Relaxed point defects in Li3Ga3N4 (R3m)

Each is one defect in a periodic cell, named by the atoms that it adds and removes. Nearby atoms may have rearranged, and its site needn't be the most stable one. Unless it was free, the lattice is the bulk crystal's, which may come from another functional.

One interstitial N atom (Ga27Li27N37, charge -3), loosely relaxed in r2SCAN:
91
Lattice="-9.7733 0 0 -4.8866 8.4639 0 -1.6289 -0.9404 -10.8491" pbc="T T T"
N -11.371 -0.926 -10.848
Ga -4.893 0.895 -10.316
Ga -13.036 3.75 -10.281
Ga -9.772 3.758 -10.285
Ga -6.53 3.757 -10.294
Ga -11.402 6.581 -10.295
Ga -8.147 6.581 -10.287
Ga -11.403 0.941 -10.237
Ga -8.144 0.942 -10.243
Ga -14.663 6.572 -10.226
Li -9.771 1.88 -8.716
Li -6.508 1.878 -8.738
Li -3.273 1.872 -8.708
Li -11.4 4.699 -8.728
Li -8.148 4.71 -8.72
Li -4.897 4.688 -8.695
Li -13.033 7.521 -8.72
Li -9.769 7.504 -8.716
Li -6.521 7.519 -8.697
N -4.9 0.931 -8.382
N -6.522 3.751 -8.36
N -11.407 6.584 -8.353
N -8.135 0.946 -8.313
N -11.395 0.953 -8.324
N -13.035 3.756 -8.336
N -9.769 3.757 -8.347
N -14.653 6.577 -8.309
N -8.145 6.583 -8.34
Li -9.767 0.003 -7.668
Li -6.514 -0.002 -7.711
Li -3.26 0.027 -7.671
Li -11.392 2.825 -7.681
Li -8.141 2.825 -7.703
Li -4.903 2.807 -7.687
Li -13.024 5.645 -7.685
Li -9.786 5.633 -7.663
Li -6.507 5.633 -7.651
Li -11.391 0.937 -6.367
Li -8.134 0.946 -6.365
Li -4.908 0.912 -6.379
Li -13.037 3.752 -6.376
Li -9.74 3.767 -6.359
Li -6.555 3.767 -6.359
Li -14.662 6.587 -6.356
Li -11.395 6.6 -6.369
Li -8.146 6.625 -6.338
N -3.257 0.203 -5.595
N -9.904 5.576 -5.499
N -6.375 5.569 -5.519
N -9.751 0.017 -5.327
N -6.521 0.01 -5.323
N -11.386 2.827 -5.321
N -8.142 2.836 -5.314
N -4.901 2.823 -5.327
N -13.027 5.654 -5.316
Ga -9.751 1.888 -4.574
Ga -6.532 1.884 -4.576
Ga -3.259 1.864 -4.641
Ga -11.396 4.702 -4.618
Ga -4.894 4.702 -4.621
Ga -13.026 7.541 -4.568
Ga -8.147 4.903 -4.5
Ga -9.694 7.467 -4.52
Ga -6.58 7.484 -4.536
N -8.125 6.703 -3.819
N -3.26 1.824 -2.682
N -11.406 4.684 -2.658
N -4.893 4.693 -2.663
N -9.757 1.883 -2.623
N -6.526 1.878 -2.626
N -13.026 7.525 -2.622
N -8.155 4.552 -2.52
N -9.994 7.574 -2.508
N -6.279 7.596 -2.516
Ga -3.249 -0.188 -2.166
Ga -6.568 5.693 -2.075
Ga -11.414 2.791 -2.045
Ga -8.142 2.775 -1.966
Ga -4.877 2.799 -2.049
Ga -13.033 5.638 -2.038
Ga -9.746 5.668 -2.047
Ga -9.681 0.044 -1.939
Ga -6.593 0.036 -1.943
N -11.406 2.806 -0.086
N -4.892 2.808 -0.094
N -13.035 5.64 -0.078
N -9.784 5.628 -0.064
N -6.52 5.64 -0.084
N -8.145 8.425 -0.127
N -6.55 0.017 -0.003
N -8.143 2.792 -0.022

One interstitial N atom (Ga27Li27N37, charge +2, atomic moments summing to 0.7 μB), loosely relaxed in r2SCAN:
91
Lattice="-9.7733 0 0 -4.8866 8.4639 0 -1.6289 -0.9404 -10.8491" pbc="T T T"
Ga -8.127 6.604 -10.733
Ga -8.155 0.928 -10.287
Ga -4.904 0.932 -10.294
Ga -11.427 0.976 -10.337
Ga -13.065 3.74 -10.297
Ga -9.808 3.75 -10.319
Ga -6.527 3.746 -10.293
Ga -14.632 6.538 -10.319
Ga -11.434 6.562 -10.301
Li -6.316 7.628 -8.903
Li -9.776 1.869 -8.756
Li -11.433 4.69 -8.802
Li -8.203 4.709 -8.8
N -7.878 6.723 -8.761
Li -9.8 7.464 -8.784
Li -6.521 1.88 -8.74
Li -3.279 1.865 -8.746
Li -4.912 4.694 -8.737
Li -13.052 7.516 -8.741
N -11.416 0.938 -8.353
N -13.055 3.742 -8.353
N -9.806 3.75 -8.351
N -11.427 6.563 -8.354
N -8.159 0.935 -8.341
N -4.885 0.895 -8.347
N -6.558 3.781 -8.349
N -14.666 6.57 -8.349
Li -6.524 -0.022 -7.73
Li -11.449 2.813 -7.69
Li -8.162 2.816 -7.718
Li -4.912 2.8 -7.684
Li -13.049 5.617 -7.72
N -8.48 6.397 -7.731
Li -9.767 -0.01 -7.623
Li -3.245 -0.001 -7.598
Li -6.504 5.657 -7.626
Li -10.056 5.493 -7.425
Li -11.406 0.946 -6.351
Li -8.13 0.943 -6.374
Li -4.934 0.912 -6.373
Li -6.557 3.741 -6.373
Li -13.063 3.755 -6.381
Li -14.651 6.557 -6.365
Li -11.516 6.647 -6.359
Li -9.771 3.643 -6.347
Li -8.197 6.538 -5.961
N -9.785 -0.005 -5.322
N -6.543 -0.001 -5.325
N -3.273 -0.014 -5.29
N -11.42 2.807 -5.331
N -8.16 2.802 -5.323
N -4.911 2.811 -5.335
N -13.056 5.637 -5.325
N -9.825 5.613 -5.257
N -6.536 5.636 -5.281
Ga -9.793 1.866 -4.574
Ga -6.529 1.872 -4.568
Ga -3.284 1.873 -4.592
Ga -11.439 4.682 -4.57
Ga -4.906 4.683 -4.583
Ga -13.054 7.512 -4.574
Ga -8.181 4.637 -4.54
Ga -9.848 7.522 -4.549
Ga -6.5 7.529 -4.541
N -9.782 1.897 -2.653
N -3.281 1.886 -2.66
N -13.026 7.512 -2.653
N -6.527 1.876 -2.635
N -11.429 4.687 -2.636
N -8.168 4.691 -2.623
N -4.898 4.687 -2.649
N -9.795 7.516 -2.632
N -6.516 7.527 -2.607
Ga -9.732 0.027 -2.078
Ga -3.299 0.018 -2.071
Ga -6.525 5.608 -2.068
Ga -6.526 -0.003 -2.019
Ga -11.428 2.813 -2.031
Ga -8.152 2.813 -2.018
Ga -4.898 2.816 -2.016
Ga -13.05 5.63 -2.029
Ga -9.807 5.632 -2.019
N -9.724 0.025 -0.142
N -6.523 -0.006 -0.083
N -3.293 -0.004 -0.112
N -8.153 2.818 -0.078
N -4.905 2.808 -0.074
N -1.657 2.808 -0.09
N -9.805 5.623 -0.079
N -6.535 5.623 -0.105
N -3.282 5.62 -0.089

One interstitial N atom (Ga27Li27N37, charge -2, atomic moments summing to 0.7 μB), loosely relaxed in r2SCAN:
91
Lattice="-9.7733 0 0 -4.8866 8.4639 0 -1.6289 -0.9404 -10.8491" pbc="T T T"
N -8.182 -0.931 -10.843
Ga -11.383 0.949 -10.274
Ga -8.149 0.946 -10.256
Ga -4.894 0.864 -10.318
Ga -13.052 3.727 -10.256
Ga -6.514 3.731 -10.256
Ga -11.391 6.576 -10.297
Ga -8.161 6.586 -10.283
Ga -9.763 3.751 -10.248
Ga -14.671 6.559 -10.224
Li -9.755 1.887 -8.698
Li -6.51 1.864 -8.728
Li -3.268 1.865 -8.726
Li -11.394 4.691 -8.727
Li -8.135 4.711 -8.714
Li -4.912 4.682 -8.672
Li -13.03 7.515 -8.736
Li -9.774 7.496 -8.689
Li -6.518 7.521 -8.716
N -4.902 0.919 -8.39
N -11.366 0.962 -8.371
N -8.137 0.939 -8.32
N -13.041 3.745 -8.325
N -6.519 3.745 -8.324
N -9.759 3.761 -8.318
N -14.658 6.566 -8.303
N -11.405 6.571 -8.347
N -8.146 6.594 -8.335
Li -9.757 -0.018 -7.705
Li -6.518 -0.018 -7.719
Li -3.229 0.056 -7.746
Li -11.393 2.829 -7.695
Li -8.132 2.825 -7.673
Li -4.901 2.79 -7.681
Li -13.027 5.628 -7.739
Li -9.76 5.633 -7.648
Li -6.543 5.656 -7.62
Li -8.134 0.927 -6.368
Li -4.911 0.891 -6.392
Li -11.279 0.977 -6.419
Li -13.041 3.747 -6.383
Li -14.629 6.532 -6.373
Li -11.441 6.527 -6.393
Li -9.736 3.773 -6.333
Li -6.552 3.78 -6.332
Li -8.198 6.858 -6.31
N -3.153 0.335 -5.794
N -9.924 5.579 -5.397
N -6.385 5.601 -5.402
N -9.721 0.014 -5.313
N -6.54 -0.006 -5.302
N -11.367 2.835 -5.321
N -8.133 2.84 -5.312
N -4.902 2.825 -5.325
N -13.036 5.632 -5.294
Ga -3.238 1.856 -4.67
Ga -9.73 1.913 -4.568
Ga -6.532 1.906 -4.574
Ga -11.424 4.651 -4.578
Ga -4.882 4.666 -4.577
Ga -8.149 5.066 -4.529
Ga -13.041 7.517 -4.547
Ga -6.398 7.476 -4.538
Ga -10.004 7.382 -4.435
N -8.196 7.221 -4.128
N -3.257 1.781 -2.712
N -9.75 1.881 -2.622
N -6.529 1.868 -2.626
N -11.426 4.632 -2.626
N -4.866 4.642 -2.627
N -8.148 4.731 -2.6
N -13.038 7.501 -2.611
N -10.034 7.445 -2.461
N -6.287 7.474 -2.536
Ga -8.155 8.254 -2.266
Ga -11.429 2.746 -2.031
Ga -4.86 2.751 -2.038
Ga -8.133 2.857 -2.029
Ga -13.03 5.614 -2.007
Ga -6.466 5.63 -1.977
Ga -9.708 0.009 -1.943
Ga -6.605 0.013 -1.921
Ga -9.829 5.6 -1.946
N -8.15 8.404 -0.171
N -8.13 2.829 -0.079
N -4.884 2.793 -0.09
N -1.64 2.789 -0.085
N -3.263 5.627 -0.059
N -9.749 0.005 -0.014
N -9.788 5.597 -0.016
N -6.502 5.619 -0.039

One interstitial Ga atom (Ga28Li27N36, charge +3), loosely relaxed in r2SCAN:
91
Lattice="-9.7733 0 0 -4.8866 8.4639 0 -1.6289 -0.9404 -10.8491" pbc="T T T"
Ga -11.405 0.969 -10.364
Ga -14.635 6.56 -10.363
Ga -8.17 6.565 -10.359
Ga -8.13 0.945 -10.266
Ga -4.907 0.945 -10.262
Ga -6.519 3.734 -10.265
Ga -13.02 3.765 -10.274
Ga -9.785 3.765 -10.264
Ga -11.404 6.569 -10.263
Li -6.509 7.525 -9.165
Li -9.778 1.874 -8.736
Li -6.519 1.874 -8.718
Li -3.26 1.876 -8.739
Li -11.404 4.698 -8.745
Li -8.143 4.696 -8.737
Li -4.888 4.693 -8.74
Li -13.039 7.515 -8.732
Li -9.771 7.52 -8.735
N -8.12 0.951 -8.34
N -4.916 0.955 -8.338
N -6.516 3.721 -8.341
N -13.025 3.763 -8.337
N -9.778 3.763 -8.331
N -11.402 6.575 -8.331
N -11.404 0.819 -8.216
N -14.764 6.635 -8.219
N -8.044 6.637 -8.225
Li -6.516 -0.013 -7.735
Li -8.155 2.823 -7.735
Li -4.875 2.825 -7.736
Li -11.401 2.867 -7.705
Li -6.509 5.394 -7.654
Li -12.99 5.618 -7.708
Li -9.809 5.62 -7.717
Li -9.575 0.116 -7.646
Li -3.461 0.125 -7.646
Ga -6.527 7.505 -7.196
Li -8.039 0.999 -6.35
Li -5 1.004 -6.351
Li -6.515 3.622 -6.353
Li -13.034 3.757 -6.365
Li -9.771 3.762 -6.364
Li -11.398 6.582 -6.363
Li -11.404 1.196 -6.268
Li -14.439 6.441 -6.268
Li -8.376 6.445 -6.269
N -3.215 -0.017 -5.36
N -6.511 5.702 -5.372
N -9.798 -0.011 -5.338
N -6.509 0.013 -5.283
N -11.399 2.849 -5.275
N -8.13 2.823 -5.285
N -4.891 2.82 -5.285
N -13.005 5.632 -5.274
N -9.791 5.634 -5.266
Ga -9.758 1.911 -4.541
Ga -6.515 1.879 -4.501
Ga -3.265 1.905 -4.536
Ga -11.402 4.701 -4.526
Ga -8.158 4.682 -4.535
Ga -4.865 4.68 -4.537
Ga -12.997 7.52 -4.541
Ga -9.795 7.522 -4.532
Ga -6.515 7.527 -4.497
N -9.763 1.885 -2.617
N -6.515 1.882 -2.588
N -3.25 1.882 -2.612
N -11.402 4.703 -2.599
N -8.13 4.709 -2.612
N -4.883 4.71 -2.615
N -13.025 7.531 -2.617
N -9.762 7.534 -2.609
N -6.513 7.525 -2.6
Ga -9.761 0.008 -2.043
Ga -6.505 0.005 -1.992
Ga -3.26 0.012 -1.99
Ga -11.396 2.827 -1.999
Ga -8.134 2.829 -1.992
Ga -4.885 2.823 -1.998
Ga -13.024 5.646 -1.999
Ga -9.77 5.645 -1.994
Ga -6.507 5.635 -1.991
N -9.772 -0.002 -0.102
N -4.886 2.817 -0.071
N -9.771 5.643 -0.06
N -11.401 2.815 -0.041
N -8.154 2.819 -0.038
N -13.035 5.642 -0.042
N -6.517 5.644 -0.04
N -11.408 8.454 -0.038
N -8.141 8.458 -0.038

One interstitial Ga atom (Ga28Li27N36, charge +1), loosely relaxed in r2SCAN:
91
Lattice="-9.7733 0 0 -4.8866 8.4639 0 -1.6289 -0.9404 -10.8491" pbc="T T T"
Ga -11.405 0.975 -10.363
Ga -14.629 6.558 -10.363
Ga -8.185 6.555 -10.369
Ga -8.13 0.945 -10.257
Ga -4.9 0.939 -10.272
Ga -6.522 3.744 -10.272
Ga -13.022 3.764 -10.256
Ga -9.779 3.767 -10.269
Ga -11.398 6.572 -10.268
Li -6.527 7.512 -9.222
Li -9.77 1.888 -8.752
Li -4.885 4.689 -8.75
Li -6.512 1.88 -8.719
Li -3.265 1.881 -8.748
Li -11.401 4.701 -8.713
Li -8.148 4.694 -8.746
Li -13.022 7.515 -8.749
Li -9.777 7.518 -8.746
N -11.4 0.855 -8.342
N -8.114 0.955 -8.331
N -4.913 0.951 -8.34
N -6.517 3.73 -8.34
N -13.028 3.76 -8.316
N -9.772 3.764 -8.327
N -14.733 6.626 -8.341
N -11.398 6.579 -8.326
N -8.071 6.623 -8.342
Li -6.514 0 -7.699
Li -9.592 0.103 -7.705
Li -3.438 0.103 -7.683
Li -11.4 2.832 -7.709
Li -8.142 2.819 -7.695
Li -4.886 2.82 -7.69
Li -6.513 5.435 -7.694
Li -13.021 5.637 -7.701
Li -9.777 5.639 -7.705
Ga -6.508 7.53 -7.261
Li -9.768 3.758 -6.352
Li -11.399 6.587 -6.352
Li -8.094 0.964 -6.315
Li -4.94 0.965 -6.316
Li -11.404 1.111 -6.251
Li -6.518 3.703 -6.315
Li -13.038 3.753 -6.348
Li -14.523 6.491 -6.243
Li -8.278 6.494 -6.244
N -6.511 0.009 -5.284
N -11.399 2.832 -5.27
N -8.137 2.821 -5.286
N -4.886 2.821 -5.291
N -13.019 5.641 -5.27
N -9.778 5.641 -5.268
N -9.668 0.057 -5.195
N -3.363 0.057 -5.208
N -6.516 5.519 -5.198
Ga -6.521 7.518 -4.673
Ga -9.737 1.902 -4.515
Ga -6.515 1.88 -4.524
Ga -3.292 1.895 -4.512
Ga -11.4 4.702 -4.539
Ga -8.142 4.661 -4.509
Ga -4.888 4.66 -4.511
Ga -12.991 7.541 -4.515
Ga -9.806 7.544 -4.51
N -6.517 7.522 -2.678
N -9.766 1.909 -2.589
N -6.511 1.883 -2.597
N -3.256 1.899 -2.587
N -11.399 4.706 -2.603
N -8.154 4.7 -2.584
N -4.868 4.697 -2.586
N -13.005 7.516 -2.587
N -9.781 7.521 -2.583
Ga -9.776 -0.001 -2.088
Ga -6.503 0.007 -1.983
Ga -3.248 0.001 -2.035
Ga -11.403 2.834 -1.996
Ga -8.131 2.83 -1.983
Ga -4.884 2.824 -1.979
Ga -13.021 5.636 -1.993
Ga -9.776 5.643 -1.985
Ga -6.511 5.649 -2.036
N -9.779 -0.007 -0.154
N -3.264 -0.004 -0.074
N -4.889 2.816 -0.053
N -6.52 5.634 -0.075
N -6.509 0.001 -0.041
N -11.409 2.829 -0.049
N -8.136 2.823 -0.042
N -13.026 5.627 -0.046
N -9.777 5.639 -0.045

One interstitial Ga atom (Ga28Li27N36, charge +2, atomic moments summing to 0.8 μB), loosely relaxed in r2SCAN:
91
Lattice="-9.7733 0 0 -4.8866 8.4639 0 -1.6289 -0.9404 -10.8491" pbc="T T T"
Ga -11.406 0.975 -10.368
Ga -14.631 6.558 -10.366
Ga -8.176 6.561 -10.368
Ga -8.131 0.945 -10.261
Ga -4.903 0.944 -10.267
Ga -6.519 3.739 -10.268
Ga -13.022 3.765 -10.266
Ga -9.782 3.766 -10.267
Ga -11.401 6.571 -10.266
Li -6.516 7.522 -9.22
Li -9.775 1.877 -8.744
Li -6.516 1.877 -8.717
Li -3.261 1.877 -8.745
Li -11.403 4.699 -8.731
Li -8.142 4.7 -8.742
Li -4.889 4.696 -8.744
Li -13.035 7.517 -8.741
Li -9.769 7.52 -8.74
N -11.402 0.839 -8.289
N -8.116 0.954 -8.333
N -4.915 0.954 -8.338
N -6.516 3.725 -8.338
N -13.027 3.762 -8.327
N -9.774 3.764 -8.329
N -14.748 6.631 -8.287
N -11.399 6.578 -8.329
N -8.055 6.632 -8.288
Li -6.514 -0.011 -7.725
Li -8.152 2.824 -7.723
Li -4.877 2.824 -7.722
Li -11.4 2.851 -7.708
Li -13.004 5.628 -7.706
Li -9.794 5.629 -7.712
Li -9.573 0.116 -7.645
Li -3.459 0.122 -7.641
Li -6.511 5.403 -7.643
Ga -6.517 7.521 -7.285
Li -13.039 3.754 -6.354
Li -9.767 3.759 -6.356
Li -11.398 6.586 -6.356
Li -8.05 0.991 -6.331
Li -4.985 0.993 -6.332
Li -11.406 1.149 -6.266
Li -6.516 3.643 -6.331
Li -14.486 6.467 -6.263
Li -8.323 6.473 -6.261
N -9.726 0.026 -5.262
N -6.511 0.011 -5.279
N -3.301 0.025 -5.275
N -11.399 2.837 -5.274
N -8.133 2.82 -5.281
N -4.89 2.818 -5.282
N -13.016 5.637 -5.274
N -9.781 5.638 -5.268
N -6.513 5.591 -5.273
Ga -6.52 7.519 -4.585
Ga -9.748 1.903 -4.529
Ga -6.515 1.878 -4.504
Ga -3.28 1.894 -4.523
Ga -11.401 4.701 -4.536
Ga -8.144 4.671 -4.521
Ga -4.883 4.671 -4.523
Ga -12.998 7.53 -4.53
Ga -9.798 7.535 -4.521
N -9.77 1.898 -2.603
N -6.509 1.888 -2.587
N -3.253 1.883 -2.598
N -11.396 4.709 -2.602
N -8.137 4.7 -2.596
N -4.884 4.703 -2.599
N -13.012 7.518 -2.603
N -9.776 7.528 -2.595
N -6.514 7.527 -2.643
Ga -9.767 0.001 -2.072
Ga -6.506 0.01 -1.987
Ga -3.254 0 -2.007
Ga -11.405 2.833 -1.998
Ga -8.135 2.826 -1.987
Ga -4.877 2.825 -1.984
Ga -13.027 5.634 -1.997
Ga -9.765 5.645 -1.988
Ga -6.511 5.649 -2.007
N -9.775 -0.003 -0.14
N -3.259 -0.004 -0.051
N -4.888 2.816 -0.058
N -9.774 5.641 -0.051
N -6.518 5.639 -0.052
N -11.405 2.823 -0.045
N -8.145 2.821 -0.039
N -13.03 5.635 -0.045
N -11.402 8.459 -0.039

N in place of one Li atom (Ga27Li26N37, charge +2), loosely relaxed in r2SCAN:
90
Lattice="-9.7733 0 0 -4.8866 8.4639 0 -1.6289 -0.9404 -10.8491" pbc="T T T"
Ga -11.406 0.836 -10.401
Ga -14.753 6.631 -10.399
Ga -8.059 6.631 -10.398
Ga -8.142 0.94 -10.272
Ga -4.893 0.941 -10.273
Ga -13.032 3.76 -10.278
Ga -9.779 3.761 -10.277
Ga -6.517 3.753 -10.273
Ga -11.405 6.577 -10.274
Li -9.814 1.823 -8.764
Li -3.224 1.822 -8.761
Li -11.405 4.699 -8.765
Li -8.115 4.756 -8.765
Li -4.918 4.756 -8.76
Li -13.104 7.513 -8.758
Li -9.706 7.518 -8.762
Li -6.517 1.878 -8.711
N -11.404 0.543 -8.406
N -15.006 6.784 -8.405
N -7.804 6.781 -8.406
N -8.159 0.931 -8.327
N -4.874 0.932 -8.328
N -13.027 3.763 -8.323
N -9.778 3.766 -8.324
N -6.515 3.775 -8.329
N -11.401 6.575 -8.323
N -6.518 7.522 -8.04
Li -6.514 -0.017 -7.767
Li -8.158 2.829 -7.765
Li -4.873 2.828 -7.767
Li -9.684 0.054 -7.551
Li -3.351 0.053 -7.551
Li -11.402 2.923 -7.559
Li -6.518 5.534 -7.552
Li -12.941 5.589 -7.554
Li -9.852 5.596 -7.569
Li -8.043 0.997 -6.362
Li -4.984 0.996 -6.357
Li -6.514 3.647 -6.357
Li -11.408 0.841 -6.324
Li -13.107 3.714 -6.337
Li -9.701 3.73 -6.343
Li -14.747 6.626 -6.323
Li -8.076 6.622 -6.321
Li -11.39 6.662 -6.344
N -11.404 2.812 -5.352
N -13.042 5.649 -5.351
N -9.769 0.005 -5.315
N -6.507 0.016 -5.297
N -3.264 0.007 -5.322
N -8.129 2.824 -5.299
N -4.893 2.819 -5.285
N -6.515 5.635 -5.319
N -9.756 5.655 -5.338
Ga -9.767 1.892 -4.583
Ga -3.264 1.875 -4.555
Ga -11.402 4.701 -4.588
Ga -8.134 4.698 -4.552
Ga -4.895 4.699 -4.555
Ga -13.019 7.524 -4.583
Ga -9.771 7.534 -4.551
Ga -6.53 7.513 -4.555
Ga -6.517 1.88 -4.515
N -9.768 1.898 -2.659
N -13.016 7.522 -2.658
N -6.517 1.882 -2.595
N -3.251 1.885 -2.62
N -11.403 4.705 -2.642
N -8.137 4.709 -2.618
N -4.881 4.709 -2.62
N -9.766 7.531 -2.616
N -6.525 7.519 -2.645
Ga -9.768 0.006 -2.131
Ga -6.513 -0.003 -2.003
Ga -3.253 0.006 -2.002
Ga -11.393 2.826 -2.019
Ga -8.147 2.829 -2.004
Ga -4.882 2.825 -2.002
Ga -9.771 5.646 -2.009
Ga -6.51 5.646 -2.003
Ga -13.025 5.651 -2.017
N -9.777 -0.002 -0.227
N -11.389 2.809 -0.056
N -4.887 2.82 -0.058
N -9.778 5.64 -0.063
N -13.035 5.66 -0.054
N -8.165 2.809 -0.045
N -6.516 5.66 -0.046
N -11.424 8.45 -0.043
N -8.129 8.453 -0.045

N in place of one Li atom (Ga27Li26N37, charge +4), loosely relaxed in r2SCAN:
90
Lattice="-9.7733 0 0 -4.8866 8.4639 0 -1.6289 -0.9404 -10.8491" pbc="T T T"
Ga -11.409 0.885 -10.572
Ga -14.71 6.602 -10.572
Ga -8.1 6.607 -10.562
Ga -8.137 0.942 -10.256
Ga -4.9 0.946 -10.26
Ga -6.516 3.742 -10.259
Ga -13.027 3.763 -10.28
Ga -9.783 3.763 -10.277
Ga -11.404 6.572 -10.277
Li -9.838 1.818 -8.764
Li -3.202 1.82 -8.764
Li -11.405 4.699 -8.839
Li -8.123 4.776 -8.765
Li -4.91 4.776 -8.762
Li -13.119 7.493 -8.76
Li -9.692 7.499 -8.764
Li -6.518 1.877 -8.696
N -11.404 0.414 -8.392
N -15.115 6.843 -8.384
N -7.697 6.841 -8.384
N -6.517 7.52 -8.38
N -8.171 0.924 -8.32
N -4.863 0.927 -8.324
N -13.022 3.766 -8.322
N -9.783 3.768 -8.322
N -6.515 3.786 -8.324
N -11.401 6.571 -8.323
Li -6.514 -0.017 -7.792
Li -8.159 2.83 -7.788
Li -4.871 2.829 -7.791
Li -9.651 0.073 -7.479
Li -3.385 0.073 -7.483
Li -11.403 3.076 -7.487
Li -12.81 5.513 -7.484
Li -9.983 5.521 -7.494
Li -6.517 5.492 -7.48
Li -8.013 1.014 -6.349
Li -5.016 1.014 -6.348
Li -6.515 3.606 -6.346
Li -9.64 3.69 -6.321
Li -3.392 3.678 -6.313
Li -11.393 6.735 -6.322
Li -11.412 0.939 -6.215
Li -14.666 6.57 -6.218
Li -8.156 6.574 -6.226
N -11.401 2.814 -5.351
N -9.774 0.004 -5.319
N -6.507 0.024 -5.274
N -3.257 0.005 -5.333
N -8.122 2.821 -5.275
N -4.899 2.816 -5.269
N -6.514 5.647 -5.332
N -13.041 5.652 -5.349
N -9.755 5.658 -5.341
Ga -9.756 1.896 -4.568
Ga -11.399 4.705 -4.609
Ga -13.011 7.532 -4.569
Ga -6.533 7.514 -4.552
Ga -6.513 1.883 -4.493
Ga -3.277 1.878 -4.545
Ga -8.131 4.691 -4.544
Ga -4.9 4.687 -4.544
Ga -9.776 7.542 -4.545
N -11.398 4.707 -2.661
N -9.769 1.909 -2.638
N -6.509 1.885 -2.576
N -3.257 1.889 -2.617
N -8.142 4.714 -2.615
N -4.879 4.706 -2.616
N -13.011 7.517 -2.638
N -9.763 7.53 -2.615
N -6.534 7.514 -2.632
Ga -9.773 0.005 -2.187
Ga -6.494 0.005 -2.018
Ga -3.27 0.018 -2.02
Ga -11.414 2.842 -2.04
Ga -8.128 2.842 -2.019
Ga -4.88 2.829 -1.987
Ga -13.018 5.627 -2.038
Ga -9.778 5.647 -2.005
Ga -6.51 5.624 -2.021
N -9.776 -0.002 -0.242
N -11.396 2.813 -0.054
N -13.036 5.649 -0.052
N -9.776 5.64 -0.061
N -3.243 -0.005 -0.044
N -8.161 2.808 -0.041
N -4.89 2.818 -0.047
N -6.512 5.653 -0.043
N -11.422 8.454 -0.041

N in place of one Li atom (Ga27Li26N37, charge -2), loosely relaxed in r2SCAN:
90
Lattice="-9.7733 0 0 -4.8866 8.4639 0 -1.6289 -0.9404 -10.8491" pbc="T T T"
Ga -8.207 6.543 -10.539
Ga -9.827 3.714 -10.3
Ga -11.468 6.555 -10.301
Ga -11.46 0.925 -10.243
Ga -8.184 0.914 -10.242
Ga -4.915 0.878 -10.218
Ga -13.052 3.744 -10.195
Ga -6.576 3.761 -10.218
Ga -14.699 6.535 -10.243
Li -6.426 7.572 -8.805
Li -9.818 1.813 -8.723
Li -6.549 1.854 -8.68
Li -8.313 4.806 -8.71
N -7.976 6.675 -8.73
Li -9.765 7.31 -8.703
Li -13.108 7.514 -8.726
Li -3.267 1.841 -8.596
Li -11.329 4.741 -8.649
Li -4.922 4.707 -8.599
N -9.807 3.654 -8.435
N -11.51 6.604 -8.437
N -11.423 0.913 -8.289
N -8.179 0.918 -8.311
N -4.91 0.88 -8.303
N -13.042 3.752 -8.274
N -6.576 3.764 -8.303
N -14.691 6.573 -8.291
Li -3.287 -0.21 -7.723
Li -6.557 -0.073 -7.713
Li -8.225 2.816 -7.718
Li -4.934 2.792 -7.664
Li -6.708 5.719 -7.719
Li -9.794 -0.015 -7.597
Li -11.325 2.846 -7.595
Li -12.972 5.695 -7.598
N -8.633 6.299 -7.5
Li -9.423 4.618 -6.852
Li -10.492 6.445 -6.85
Li -4.868 0.847 -6.379
Li -11.513 0.915 -6.366
Li -8.117 0.956 -6.373
Li -13.054 3.748 -6.362
Li -6.586 3.821 -6.379
Li -14.735 6.494 -6.366
Li -8.113 6.601 -5.873
N -9.768 0.003 -5.316
N -6.516 0.02 -5.297
N -11.467 2.804 -5.289
N -8.129 2.81 -5.294
N -4.905 2.811 -5.297
N -13.076 5.596 -5.291
N -3.259 0.014 -5.141
N -9.797 5.628 -5.092
N -6.502 5.637 -5.145
Ga -9.805 1.933 -4.634
Ga -6.515 1.881 -4.56
Ga -11.423 4.687 -4.587
Ga -12.999 7.47 -4.635
Ga -3.284 1.892 -4.527
Ga -8.182 4.633 -4.513
Ga -4.888 4.672 -4.528
Ga -9.852 7.523 -4.512
Ga -6.459 7.556 -4.498
N -9.806 1.885 -2.664
N -13.038 7.494 -2.665
N -6.531 1.877 -2.619
N -3.292 1.894 -2.601
N -11.447 4.682 -2.621
N -8.17 4.659 -2.6
N -4.895 4.665 -2.603
N -9.832 7.517 -2.598
N -6.52 7.525 -2.582
Ga -9.748 0.012 -2.034
Ga -6.561 -0.003 -1.989
Ga -3.316 0.009 -2.046
Ga -11.433 2.82 -1.983
Ga -8.176 2.787 -1.99
Ga -13.055 5.618 -1.98
Ga -9.814 5.614 -2.018
Ga -6.532 5.594 -2.043
Ga -4.907 2.809 -1.945
N -9.782 -0.007 -0.113
N -3.344 -0.004 -0.145
N -8.191 2.762 -0.074
N -9.831 5.606 -0.095
N -6.557 5.563 -0.142
N -11.475 8.449 -0.074
N -4.924 2.796 -0.02
N -1.67 2.798 -0.042
N -3.294 5.615 -0.04
